Relaxed point defects in BaNbSbO6 (P312)

Each is one defect in a periodic cell, named by the atoms that it adds and removes. Nearby atoms may have rearranged, and its site needn't be the most stable one. Unless it was free, the lattice is the bulk crystal's, which may come from another functional.

One O vacancy (Ba8Nb8O47Sb8, charge +2), relaxed in r2SCAN:
71
Lattice="-5.3683 -9.2981 0 -10.7365 0 0 0 0 -11.4015" pbc="T T T"
O -11.383 -4.468 -9.757
O -8.785 -9.209 -9.685
O -11.843 -7.332 -9.683
O -14.569 -6.954 -9.725
O -9.027 -6.345 -9.704
O -3.723 -2.851 -9.748
O -9.104 -2.677 -9.699
O -6.478 -2.078 -9.685
O -1.047 -1.602 -9.698
O -6.456 -7.597 -9.578
O -5.845 -4.816 -9.648
Nb -10.674 -6.007 -8.714
Nb -2.765 -1.481 -8.652
Sb -8.126 -7.718 -8.551
Sb -5.268 -3.254 -8.589
Sb -10.794 -2.932 -8.636
Sb -13.309 -7.519 -8.37
Nb -5.382 -6.347 -8.406
Nb -7.935 -1.854 -8.332
O -7.436 -0.022 -7.929
O -10.138 -4.459 -7.556
O -4.561 -4.743 -7.506
O -1.633 -2.682 -7.48
O -4.415 -1.87 -7.498
O -9.692 -1.704 -7.478
O -7.722 -9.258 -7.373
O -9.693 -7.273 -7.45
O -6.995 -6.529 -7.361
O -14.928 -7.496 -7.256
O -12.259 -6.31 -7.345
O -6.957 -3.127 -7.349
Ba -10.425 -9.183 -5.619
Ba -8.293 -4.862 -5.588
Ba -13.274 -4.446 -5.601
Ba -0.265 -0.116 -5.623
O -6.405 -7.416 -4.01
O -9.143 -6.784 -4.021
O -11.121 -4.792 -3.994
O -6.07 -4.496 -3.977
O -9.089 -2.836 -3.989
O -11.809 -2.091 -4.003
O -6.423 -1.625 -3.956
O -2.994 -0.108 -3.991
O -14.167 -9.175 -3.95
O -11.834 -7.564 -3.907
O -3.693 -6.3 -3.933
O -3.802 -2.785 -3.94
Nb -5.408 -6.063 -2.943
Sb -5.439 -2.963 -2.856
Nb -8.139 -1.449 -2.928
Sb -7.964 -7.849 -2.83
Sb -13.485 -7.665 -2.829
Nb -10.681 -6.343 -2.759
Sb -10.68 -3.234 -2.839
Nb -2.613 -1.666 -2.725
O -7.019 -6.497 -1.752
O -9.753 -1.873 -1.751
O -9.607 -7.657 -1.706
O -4.312 -7.24 -1.685
O -12.332 -6.505 -1.674
O -10.003 -4.747 -1.743
O -4.976 -4.512 -1.698
O -12.344 -3.047 -1.725
O -7 -2.601 -1.702
O -4.307 -1.775 -1.7
O -1.933 -0.068 -1.717
O -13.091 -9.21 -1.639
Ba -15.973 -9.168 -0.079
Ba -7.862 -4.529 -0.081
Ba -2.886 -4.841 -0.04
Ba -5.516 -0.08 -0.039

One O vacancy (Ba8Nb8O47Sb8), loosely relaxed in r2SCAN:
71
Lattice="-5.3683 -9.2981 0 -10.7365 0 0 0 0 -11.4015" pbc="T T T"
Ba -8.077 -4.392 -11.359
Ba -5.237 -0.283 -11.397
O -11.628 -7.425 -9.995
O -14.392 -6.375 -9.804
O -8.886 -6.398 -9.751
O -11.242 -4.618 -9.813
O -8.478 -9.232 -9.716
O -6.222 -7.521 -9.666
O -3.894 -2.569 -9.736
O -1.123 -1.879 -9.664
O -5.969 -4.508 -9.647
O -9.14 -2.638 -9.535
O -6.565 -1.662 -9.371
Sb -13.384 -7.851 -8.81
Nb -10.646 -6.257 -8.82
Sb -7.894 -7.699 -8.616
Nb -5.204 -6.115 -8.593
Sb -10.793 -3.126 -8.56
Sb -5.378 -3.018 -8.513
Nb -2.71 -1.495 -8.429
Nb -8.067 -1.691 -8.003
O -9.541 -7.446 -7.551
O -12.208 -6.78 -7.61
O -6.876 -6.448 -7.474
O -10.219 -4.685 -7.508
O -4.609 -4.514 -7.498
O -1.753 -2.957 -7.495
O -7.386 -9.254 -7.428
O -14.863 -7.226 -7.413
O -4.403 -1.697 -7.388
O -9.9 -1.865 -7.274
O -6.998 -3.057 -7.225
O -7.741 -0.185 -6.979
Ba -13.303 -5.01 -5.776
Ba -10.78 -8.983 -5.719
Ba -5.242 -9.015 -5.722
Ba -8.198 -4.951 -5.662
O -6.643 -7.414 -4.019
O -12.01 -7.326 -3.99
O -9.331 -6.642 -3.996
O -3.948 -6.582 -3.99
O -11.262 -4.61 -3.96
O -3.65 -3.014 -4.015
O -11.62 -1.779 -4.027
O -3.32 -0.064 -4.047
O -6.064 -4.627 -3.912
O -8.956 -2.899 -3.933
O -6.266 -1.763 -3.944
O -8.644 -0.008 -3.938
Nb -2.608 -1.623 -3.073
Sb -8.208 -7.806 -2.864
Sb -10.618 -3.086 -2.872
Sb -5.299 -3.136 -2.87
Nb -7.933 -1.524 -2.87
Sb -13.556 -7.729 -2.814
Nb -5.537 -6.226 -2.779
Nb -10.872 -6.191 -2.716
O -12.217 -2.734 -1.766
O -4.142 -1.987 -1.762
O -2.197 -0.028 -1.803
O -12.824 -9.213 -1.717
O -9.845 -7.588 -1.736
O -4.471 -7.577 -1.725
O -7.201 -6.509 -1.717
O -12.579 -6.363 -1.73
O -10.14 -4.654 -1.709
O -4.829 -4.7 -1.717
O -6.825 -2.709 -1.654
O -9.558 -1.882 -1.696
Ba -0.244 -0.162 -0.075
Ba -2.723 -4.367 -0.011

One O vacancy (Ba8Nb8O47Sb8, charge +1, atomic moments summing to 0.7 μB), loosely relaxed in r2SCAN:
71
Lattice="-5.3683 -9.2981 0 -10.7365 0 0 0 0 -11.4015" pbc="T T T"
O -11.632 -7.518 -9.808
O -14.385 -6.422 -9.784
O -11.255 -4.622 -9.765
O -8.515 -9.244 -9.692
O -6.247 -7.546 -9.658
O -8.896 -6.414 -9.732
O -5.956 -4.577 -9.657
O -3.861 -2.622 -9.744
O -1.112 -1.856 -9.652
O -9.14 -2.674 -9.568
O -6.592 -1.82 -9.507
Nb -10.597 -6.206 -8.739
Sb -13.317 -7.725 -8.642
Sb -7.908 -7.722 -8.593
Nb -5.232 -6.151 -8.602
Sb -10.808 -3.102 -8.547
Sb -5.352 -3.065 -8.548
Nb -2.723 -1.506 -8.437
Nb -8.051 -1.789 -8.123
O -9.517 -7.396 -7.485
O -12.183 -6.611 -7.499
O -10.126 -4.626 -7.507
O -4.623 -4.554 -7.505
O -1.736 -2.936 -7.466
O -7.427 -9.272 -7.404
O -14.85 -7.276 -7.388
O -6.852 -6.497 -7.447
O -4.438 -1.712 -7.425
O -7.567 -0.067 -7.43
O -9.844 -1.807 -7.327
O -6.992 -3.062 -7.237
Ba -10.757 -8.997 -5.679
Ba -5.345 -9.011 -5.67
Ba -13.361 -4.931 -5.691
Ba -8.149 -4.974 -5.612
O -6.674 -7.373 -4.015
O -12.017 -7.32 -4.005
O -9.358 -6.639 -3.99
O -3.969 -6.593 -4.001
O -3.651 -2.984 -4.002
O -11.631 -1.769 -4.011
O -6.266 -1.766 -3.964
O -8.619 -0.016 -4.006
O -3.308 -0.045 -4.04
O -11.295 -4.596 -3.94
O -6.034 -4.624 -3.921
O -8.972 -2.912 -3.938
Nb -2.613 -1.601 -3.04
Sb -8.225 -7.785 -2.85
Sb -10.628 -3.08 -2.864
Sb -5.302 -3.127 -2.872
Nb -7.943 -1.531 -2.897
Sb -13.564 -7.744 -2.847
Nb -5.535 -6.221 -2.764
Nb -10.896 -6.182 -2.718
O -4.158 -1.977 -1.752
O -2.22 -0.006 -1.783
O -12.841 -9.223 -1.746
O -9.856 -7.565 -1.72
O -4.479 -7.596 -1.749
O -7.204 -6.496 -1.706
O -12.598 -6.385 -1.736
O -4.835 -4.694 -1.71
O -10.165 -4.647 -1.696
O -12.22 -2.709 -1.745
O -6.841 -2.716 -1.68
O -9.564 -1.865 -1.712
Ba -0.243 -0.16 -0.104
Ba -8.054 -4.43 -0.01
Ba -2.708 -4.393 -0.04
Ba -5.259 -0.267 -0.022

One O vacancy (Ba8Nb8O47Sb8, charge +2), relaxed in HSE06:
71
Lattice="-5.3683 -9.2981 0 -10.7365 0 0 0 0 -11.4015" pbc="T T T"
O -8.729 -9.243 -9.667
O -11.86 -7.312 -9.678
O -14.585 -6.875 -9.73
O -9.038 -6.392 -9.679
O -11.359 -4.504 -9.716
O -3.706 -2.849 -9.718
O -9.099 -2.715 -9.684
O -6.453 -2.029 -9.671
O -1.021 -1.649 -9.663
O -6.455 -7.577 -9.571
O -5.873 -4.77 -9.633
Nb -10.663 -6.049 -8.681
Sb -5.268 -3.216 -8.593
Sb -10.779 -2.977 -8.61
Nb -2.729 -1.504 -8.618
Sb -8.11 -7.745 -8.54
Sb -13.344 -7.479 -8.4
Nb -5.406 -6.301 -8.425
Nb -7.949 -1.848 -8.372
O -12.917 -9.295 -8.014
O -9.695 -7.349 -7.463
O -4.606 -4.709 -7.509
O -10.119 -4.507 -7.549
O -1.621 -2.725 -7.472
O -4.391 -1.857 -7.5
O -9.682 -1.756 -7.469
O -7.654 -9.274 -7.386
O -7.011 -6.513 -7.387
O -6.95 -3.066 -7.367
O -14.95 -7.439 -7.29
O -12.259 -6.341 -7.345
Ba -10.471 -9.216 -5.603
Ba -8.242 -4.805 -5.582
Ba -13.319 -4.486 -5.602
Ba -0.192 -0.094 -5.619
O -14.099 -9.211 -3.953
O -6.415 -7.439 -3.987
O -9.127 -6.691 -3.995
O -11.17 -4.738 -3.977
O -6.031 -4.55 -3.968
O -9.112 -2.816 -3.976
O -11.814 -2.013 -3.982
O -6.426 -1.695 -3.951
O -3.075 -0.067 -3.97
O -11.816 -7.538 -3.916
O -3.697 -6.362 -3.934
O -3.801 -2.788 -3.943
Nb -5.385 -6.113 -2.924
Sb -5.428 -3.013 -2.857
Nb -8.116 -1.479 -2.895
Sb -7.992 -7.815 -2.83
Sb -13.457 -7.698 -2.838
Nb -10.697 -6.29 -2.784
Sb -10.704 -3.183 -2.837
Nb -2.648 -1.636 -2.755
O -13.013 -9.236 -1.666
O -9.62 -7.582 -1.713
O -4.297 -7.318 -1.709
O -12.338 -6.506 -1.701
O -6.994 -6.519 -1.74
O -10.055 -4.702 -1.746
O -4.926 -4.555 -1.72
O -12.356 -2.977 -1.733
O -7.006 -2.683 -1.723
O -9.745 -1.849 -1.75
O -4.325 -1.802 -1.714
O -2.012 -0.046 -1.719
Ba -5.332 -9.175 -0.096
Ba -2.825 -4.798 -0.058
Ba -7.903 -4.579 -0.083
Ba -5.448 -0.048 -0.043

One O vacancy (Ba8Nb8O47Sb8, charge +1, atomic moments summing to 0.7 μB), relaxed in HSE06:
71
Lattice="-5.3683 -9.2981 0 -10.7365 0 0 0 0 -11.4015" pbc="T T T"
O -11.705 -7.43 -9.805
O -3.728 -6.431 -9.756
O -8.566 -9.258 -9.681
O -6.348 -7.521 -9.655
O -8.979 -6.426 -9.697
O -11.253 -4.584 -9.738
O -3.766 -2.729 -9.716
O -5.964 -4.604 -9.64
O -9.083 -2.691 -9.581
O -1.034 -1.79 -9.635
O -6.492 -1.843 -9.533
Nb -10.657 -6.179 -8.69
Sb -13.364 -7.688 -8.639
Sb -7.99 -7.732 -8.577
Nb -5.314 -6.187 -8.564
Sb -10.754 -3.075 -8.556
Sb -5.303 -3.105 -8.567
Nb -2.687 -1.517 -8.488
Nb -7.974 -1.783 -8.186
O -9.612 -7.434 -7.495
O -12.279 -6.547 -7.501
O -10.139 -4.616 -7.499
O -4.668 -4.606 -7.488
O -1.661 -2.871 -7.468
O -7.515 -0.057 -7.523
O -7.474 -9.269 -7.416
O -14.95 -7.375 -7.427
O -6.945 -6.496 -7.445
O -9.753 -1.814 -7.361
O -4.374 -1.779 -7.447
O -6.945 -3.022 -7.26
Ba -10.719 -9.121 -5.679
Ba -5.383 -9.136 -5.667
Ba -13.372 -4.799 -5.692
Ba -8.14 -4.877 -5.611
O -11.904 -7.419 -3.961
O -6.563 -7.42 -3.976
O -9.237 -6.575 -3.955
O -3.843 -6.54 -3.967
O -3.719 -2.901 -3.995
O -11.725 -1.812 -3.993
O -6.36 -1.796 -3.972
O -8.636 -0.003 -3.982
O -3.285 -0.005 -3.994
O -11.304 -4.626 -3.936
O -5.996 -4.636 -3.945
O -9.068 -2.87 -3.948
Nb -2.667 -1.581 -2.972
Sb -10.701 -3.089 -2.855
Sb -5.357 -3.111 -2.88
Nb -8.017 -1.545 -2.887
Sb -13.495 -7.758 -2.844
Sb -8.138 -7.761 -2.835
Nb -10.825 -6.194 -2.756
Nb -5.448 -6.206 -2.802
O -12.306 -2.763 -1.753
O -4.269 -1.899 -1.773
O -2.189 0.001 -1.762
O -12.864 -9.267 -1.735
O -9.756 -7.511 -1.712
O -4.39 -7.534 -1.743
O -12.491 -6.45 -1.732
O -7.096 -6.496 -1.712
O -4.822 -4.654 -1.742
O -10.182 -4.635 -1.709
O -6.936 -2.784 -1.734
O -9.651 -1.847 -1.735
Ba -0.202 -0.064 -0.109
Ba -8.053 -4.522 -0.012
Ba -2.689 -4.532 -0.046
Ba -5.285 -0.149 -0.03

One O vacancy (Ba8Nb8O47Sb8), loosely relaxed in HSE06:
71
Lattice="-5.3683 -9.2981 0 -10.7365 0 0 0 0 -11.4015" pbc="T T T"
Ba -8.085 -4.421 -11.354
Ba -5.252 -0.231 -11.399
O -11.644 -7.355 -10.004
O -3.694 -6.355 -9.782
O -11.236 -4.597 -9.794
O -8.495 -9.242 -9.708
O -6.261 -7.515 -9.654
O -8.908 -6.405 -9.729
O -3.857 -2.611 -9.721
O -1.091 -1.85 -9.65
O -5.978 -4.521 -9.626
O -9.126 -2.638 -9.538
O -6.526 -1.688 -9.382
Sb -13.399 -7.793 -8.819
Nb -10.66 -6.24 -8.807
Sb -7.925 -7.712 -8.61
Nb -5.247 -6.125 -8.574
Sb -10.773 -3.114 -8.563
Sb -5.356 -3.033 -8.522
Nb -2.695 -1.504 -8.453
Nb -8.031 -1.715 -8.024
O -9.579 -7.469 -7.572
O -12.24 -6.735 -7.621
O -6.913 -6.46 -7.475
O -10.213 -4.677 -7.519
O -4.631 -4.536 -7.496
O -1.725 -2.934 -7.508
O -7.408 -9.262 -7.439
O -14.904 -7.246 -7.431
O -4.375 -1.725 -7.407
O -9.857 -1.882 -7.29
O -6.973 -3.065 -7.242
O -7.705 -0.232 -7.015
Ba -13.319 -4.954 -5.774
Ba -5.244 -9.065 -5.723
Ba -10.767 -9.033 -5.716
Ba -8.188 -4.914 -5.658
O -11.969 -7.36 -3.973
O -6.597 -7.426 -3.999
O -9.284 -6.616 -3.982
O -3.905 -6.572 -3.975
O -11.267 -4.62 -3.951
O -3.683 -2.969 -3.999
O -11.666 -1.798 -4.007
O -3.309 -0.047 -4.02
O -6.04 -4.633 -3.911
O -9.002 -2.883 -3.928
O -6.313 -1.785 -3.936
O -8.646 -0.008 -3.928
Nb -2.634 -1.61 -3.041
Sb -8.171 -7.791 -2.864
Sb -10.652 -3.091 -2.867
Sb -5.323 -3.129 -2.866
Nb -7.968 -1.533 -2.863
Sb -13.528 -7.738 -2.817
Nb -5.498 -6.22 -2.787
Nb -10.845 -6.195 -2.733
O -12.253 -2.749 -1.769
O -4.187 -1.958 -1.765
O -2.189 -0.019 -1.8
O -12.837 -9.234 -1.724
O -9.8 -7.559 -1.744
O -4.432 -7.55 -1.727
O -7.152 -6.509 -1.729
O -12.533 -6.393 -1.74
O -10.157 -4.651 -1.718
O -4.82 -4.685 -1.732
O -6.867 -2.737 -1.678
O -9.597 -1.879 -1.709
Ba -0.247 -0.131 -0.084
Ba -2.706 -4.416 -0.015
